Relaxed surfaces of HfMg3Be2B26 (P-1)

Miller indices refer to the conventional cell with roughly a = 8.2 Å, b = 6.0 Å, c = 7.4 Å, alpha = 66.5°, beta = 56.8°, gamma = 90.0°. A slab's termination, or an adsorbate's site, needn't be the most stable one. Unless it was free, the lattice is the bulk crystal's, which may come from another functional.

A (001) slab (104 B, 8 Be, 4 Hf and 12 Mg atoms), relaxed in r2SCAN with the first 48 atoms held:
128
Lattice="6.0016 0 0 0.1501 16.1753 0 0 0 25.9854" pbc="T T F"
B 4.53 4.457 11.05
B 4.605 12.544 11.05
B 1.574 4.473 11.067
B 3.064 5.527 11.11
B 6.053 6.774 11.141
B 1.527 7.802 11.073
B 4.601 7.826 11.071
B 1.649 12.561 11.067
B 3.139 13.614 11.11
B 6.128 14.862 11.141
B 1.602 15.89 11.073
B 4.676 15.914 11.071
B 6.026 5.061 11.662
B 3.092 7.264 11.689
B 6.101 13.149 11.662
B 3.167 15.352 11.689
B 0.008 0.302 11.959
B 0.083 8.389 11.959
Be 3.04 3.869 12.14
Be 3.115 11.956 12.14
Mg 5.998 3.004 12.857
Mg 6.074 11.091 12.857
Hf 1.559 6.154 12.993
Mg 4.56 6.154 12.993
Hf 1.634 14.242 12.993
Mg 4.635 14.242 12.993
Mg 3.046 1.216 13.128
Mg 3.121 9.304 13.128
Be 6.004 0.351 13.845
Be 6.079 8.439 13.845
B 3.035 3.918 14.027
B 3.11 12.006 14.027
B 6.027 5.044 14.296
B 3.094 7.247 14.324
B 6.102 13.131 14.296
B 3.169 15.335 14.324
B 3.066 5.534 14.844
B 3.141 13.621 14.844
B 1.591 4.506 14.913
B 4.518 4.482 14.915
B 6.055 6.781 14.875
B 1.544 7.835 14.918
B 4.589 7.851 14.935
B 1.666 12.594 14.913
B 4.593 12.569 14.915
B 6.13 14.869 14.875
B 1.619 15.923 14.918
B 4.664 15.939 14.935
Mg 1.562 2.059 7.325
Hf 4.517 2.008 7.631
Mg 5.959 5.116 8.111
Be 3.052 4.283 8.309
Mg 6.114 13.353 8.317
Be 3.112 12.415 8.474
B 6.137 16.031 8.516
B 2.973 0.976 8.795
B 0.074 3.066 8.842
B 0.076 7.938 8.771
B 3.083 9.141 9.031
B 0.105 11.165 9.048
B 0.094 9.53 9.299
B 3.097 10.778 9.329
B 1.491 0.403 9.409
B 4.552 0.417 9.417
B 0.029 1.412 9.37
B 3.029 2.683 9.399
B 4.494 3.695 9.445
B 1.564 8.493 9.392
B 4.605 8.504 9.388
B 1.642 11.82 9.412
B 4.571 11.813 9.401
B 1.56 3.721 9.455
B 2.11 5.421 9.571
B 3.976 5.434 9.583
B 1.023 6.795 9.609
B 5.099 6.804 9.636
B 2.175 13.565 9.603
B 4.071 13.568 9.611
B 1.091 14.945 9.623
B 5.193 14.946 9.641
B 5.158 9.481 10.845
B 0.939 1.396 10.887
B 5.089 1.396 10.91
B 2.092 2.743 10.933
B 1.019 9.475 10.856
B 2.151 10.844 10.882
B 4.056 10.847 10.872
B 3.985 2.752 10.959
B 5.059 1.468 15.026
B 0.951 1.477 15.052
B 2.104 2.824 15.098
B 3.955 2.825 15.075
B 5.138 9.549 15.113
B 1.042 9.551 15.103
B 2.173 10.92 15.13
B 4.036 10.915 15.14
B 4.001 5.449 16.344
B 4.095 13.592 16.35
B 2.101 5.45 16.362
B 1.018 6.831 16.383
B 5.123 6.827 16.375
B 2.17 13.6 16.376
B 1.083 14.974 16.414
B 5.218 14.961 16.402
B 1.482 0.499 16.53
B 4.55 0.526 16.54
B 6.015 1.537 16.586
B 3.014 2.808 16.615
B 1.551 3.817 16.577
B 4.492 3.803 16.569
B 1.55 8.575 16.574
B 4.623 8.582 16.584
B 1.628 11.903 16.594
B 4.589 11.891 16.597
B 0.096 9.618 16.656
B 3.098 10.866 16.686
B 3.087 9.23 16.938
B 0.109 11.255 16.954
B 2.968 1.154 17.143
B 0.07 3.245 17.19
B 3.117 12.458 17.214
B 3.057 4.365 17.469
Be 0.081 7.981 17.511
Mg 3.08 7.042 17.668
Be 6.142 16.113 17.676
Mg 3.235 15.279 17.874
Hf 4.527 2.212 18.354
Mg 1.481 2.161 18.66

A (001) slab (52 B, 4 Be, 2 Hf and 6 Mg atoms), relaxed in r2SCAN with the first 28 atoms held:
64
Lattice="6.0016 0 0 0.075 8.0877 0 0 0 25.85" pbc="T T F"
B 0.938 1.393 10.872
B 5.088 1.397 10.876
B 2.076 2.755 10.908
B 3.987 2.759 10.91
B 4.53 4.457 11.05
B 1.574 4.473 11.067
B 3.064 5.527 11.11
B 6.053 6.774 11.141
B 1.527 7.802 11.073
B 4.601 7.826 11.071
B 6.026 5.061 11.662
B 3.092 7.264 11.689
B 0.008 0.302 11.959
Be 3.04 3.869 12.14
Mg 5.998 3.004 12.857
Hf 1.559 6.154 12.993
Mg 4.56 6.154 12.993
Mg 3.046 1.216 13.128
Be 6.004 0.351 13.845
B 3.035 3.918 14.027
B 6.027 5.044 14.296
B 3.094 7.247 14.324
B 3.066 5.534 14.844
B 1.591 4.506 14.913
B 4.518 4.482 14.915
B 6.055 6.781 14.875
B 1.544 7.835 14.918
B 4.589 7.851 14.935
Mg 1.52 1.937 7.312
Hf 4.511 1.991 7.62
Mg 6.017 5.226 8.109
Be 3.027 4.305 8.33
B 6.064 7.955 8.51
B 2.974 0.975 8.809
B 0.07 3.09 8.801
B 1.488 0.392 9.408
B 4.554 0.405 9.41
B 0.031 1.422 9.361
B 3.021 2.696 9.377
B 1.548 3.733 9.444
B 4.493 3.718 9.409
B 2.098 5.445 9.574
B 3.986 5.456 9.575
B 1.003 6.829 9.601
B 5.129 6.83 9.617
B 0.967 1.467 15.098
B 5.062 1.465 15.108
B 2.102 2.835 15.133
B 3.959 2.83 15.144
B 2.081 5.48 16.344
B 4.029 5.475 16.331
B 1.008 6.85 16.382
B 5.131 6.847 16.377
B 1.473 0.503 16.568
B 4.549 0.51 16.579
B 1.559 3.815 16.6
B 4.507 3.804 16.604
B 0.02 1.54 16.65
B 3.023 2.798 16.698
B 3.012 1.166 16.934
B 0.033 3.176 16.956
B 3.041 4.392 17.275
Be 0.082 8.001 17.528
Mg 3.079 7.112 17.645

A (001) slab (156 B, 12 Be, 6 Hf and 18 Mg atoms), relaxed in r2SCAN with the first 76 atoms held:
192
Lattice="6.0016 0 0 0.1501 16.1753 0 0 0 31.4781" pbc="T T F"
Be 3.04 3.869 12.14
Be 3.115 11.956 12.14
Mg 5.998 3.004 12.857
Mg 6.074 11.091 12.857
Hf 1.559 6.154 12.993
Mg 4.56 6.154 12.993
Hf 1.634 14.242 12.993
Mg 4.635 14.242 12.993
Mg 3.046 1.216 13.128
Mg 3.121 9.304 13.128
Be 6.004 0.351 13.845
Be 6.079 8.439 13.845
B 3.035 3.918 14.027
B 3.11 12.006 14.027
B 6.027 5.044 14.296
B 3.094 7.247 14.324
B 6.102 13.131 14.296
B 3.169 15.335 14.324
B 3.066 5.534 14.844
B 3.141 13.621 14.844
B 1.591 4.506 14.913
B 4.518 4.482 14.915
B 6.055 6.781 14.875
B 1.544 7.835 14.918
B 4.589 7.851 14.935
B 1.666 12.594 14.913
B 4.593 12.569 14.915
B 6.13 14.869 14.875
B 1.619 15.923 14.918
B 4.664 15.939 14.935
B 0.966 1.466 15.077
B 5.057 1.461 15.076
B 2.104 2.827 15.113
B 3.956 2.823 15.11
B 5.132 9.548 15.076
B 1.041 9.553 15.077
B 2.179 10.915 15.113
B 4.031 10.911 15.11
B 2.126 5.5 16.368
B 3.978 5.496 16.365
B 1.026 6.862 16.402
B 5.116 6.857 16.401
B 2.201 13.587 16.368
B 4.053 13.584 16.365
B 1.101 14.95 16.402
B 5.191 14.945 16.401
B 1.493 0.471 16.543
B 1.568 8.559 16.543
B 4.538 0.488 16.56
B 0.027 1.541 16.603
B 3.016 2.789 16.634
B 1.564 3.841 16.563
B 4.491 3.817 16.565
B 4.613 8.576 16.56
B 0.102 9.629 16.603
B 3.091 10.877 16.634
B 1.639 11.929 16.563
B 4.566 11.905 16.565
B 2.989 1.076 17.154
B 0.055 3.279 17.182
B 3.064 9.164 17.154
B 0.13 11.367 17.182
B 3.048 4.404 17.451
B 3.123 12.492 17.451
Be 0.078 7.971 17.633
Be 0.153 16.059 17.633
Mg 3.037 7.106 18.35
Mg 3.112 15.194 18.35
Mg 1.523 2.169 18.485
Hf 4.523 2.169 18.485
Mg 1.598 10.257 18.485
Hf 4.598 10.257 18.485
Mg 0.084 5.319 18.621
Mg 0.159 13.407 18.621
Be 3.042 4.454 19.338
Be 3.117 12.542 19.338
Mg 1.569 2.083 7.34
Hf 4.519 2.017 7.646
Mg 5.928 5.112 8.088
Be 3.063 4.287 8.316
Mg 6.108 13.386 8.332
Be 3.109 12.446 8.476
B 6.132 16.041 8.534
B 2.972 0.984 8.804
B 0.078 7.932 8.766
B 0.076 3.076 8.855
B 3.085 9.152 9.014
B 6.104 11.178 9.041
B 0.095 9.533 9.273
B 3.096 10.795 9.311
B 1.491 0.419 9.425
B 4.549 0.434 9.437
B 0.029 1.424 9.384
B 3.032 2.69 9.409
B 1.568 8.494 9.372
B 4.605 8.503 9.372
B 1.639 11.841 9.402
B 4.569 11.836 9.393
B 1.564 3.729 9.461
B 4.498 3.699 9.463
B 2.115 5.422 9.581
B 3.98 5.432 9.599
B 1.027 6.794 9.607
B 5.105 6.801 9.637
B 2.172 13.59 9.611
B 4.063 13.596 9.621
B 1.089 14.967 9.644
B 5.187 14.97 9.666
B 1.026 9.485 10.828
B 5.152 9.489 10.817
B 0.938 1.411 10.903
B 5.091 1.41 10.929
B 2.093 2.749 10.941
B 2.148 10.861 10.864
B 4.058 10.864 10.854
B 3.987 2.757 10.972
B 4.603 12.573 11.04
B 4.532 4.449 11.076
B 1.583 4.471 11.079
B 3.066 5.519 11.122
B 1.544 7.807 11.071
B 4.598 7.824 11.069
B 1.641 12.583 11.057
B 3.132 13.634 11.134
B 1.605 15.916 11.095
B 4.667 15.945 11.105
B 6.059 6.776 11.152
B 6.128 14.89 11.16
B 6.03 5.061 11.669
B 3.096 7.267 11.692
B 6.097 13.166 11.662
B 3.163 15.371 11.723
B 0.083 8.413 11.896
B 0.01 0.312 11.983
B 6.147 16.099 19.495
B 6.074 7.997 19.583
B 2.994 1.04 19.755
B 0.061 3.244 19.816
B 3.061 9.144 19.787
B 0.128 11.35 19.809
B 0.029 1.52 20.318
B 3.025 2.776 20.344
B 0.098 9.635 20.326
B 1.49 0.465 20.373
B 4.552 0.495 20.384
B 1.554 3.837 20.438
B 4.516 3.828 20.421
B 1.559 8.586 20.409
B 4.613 8.603 20.407
B 3.092 10.891 20.356
B 4.574 11.939 20.399
B 1.625 11.961 20.402
B 2.17 13.653 20.506
B 4.064 13.661 20.538
B 1.066 15 20.549
B 2.1 5.546 20.624
B 4.009 5.549 20.614
B 5.219 15 20.575
B 1.005 6.921 20.661
B 5.131 6.926 20.65
B 0.97 1.441 21.812
B 5.068 1.444 21.834
B 1.052 9.61 21.841
B 2.094 2.814 21.857
B 3.985 2.821 21.868
B 5.13 9.616 21.871
B 2.177 10.978 21.879
B 4.042 10.988 21.897
B 1.659 12.711 22.015
B 4.593 12.681 22.017
B 1.608 15.976 22.041
B 1.588 4.574 22.085
B 4.518 4.569 22.076
B 1.553 7.907 22.106
B 4.589 7.916 22.106
B 3.125 13.721 22.069
B 6.128 14.986 22.094
B 4.667 15.991 22.054
B 3.061 5.615 22.167
B 6.062 6.877 22.205
B 0.053 5.232 22.437
B 3.072 7.259 22.464
B 6.081 13.334 22.623
B 6.079 8.479 22.712
B 3.185 15.426 22.674
B 0.025 0.369 22.944
Be 3.048 3.964 23.002
Mg 0.049 3.024 23.146
Be 3.094 12.124 23.162
Mg 0.229 11.299 23.39
Hf 1.638 14.394 23.832
Mg 4.588 14.328 24.139
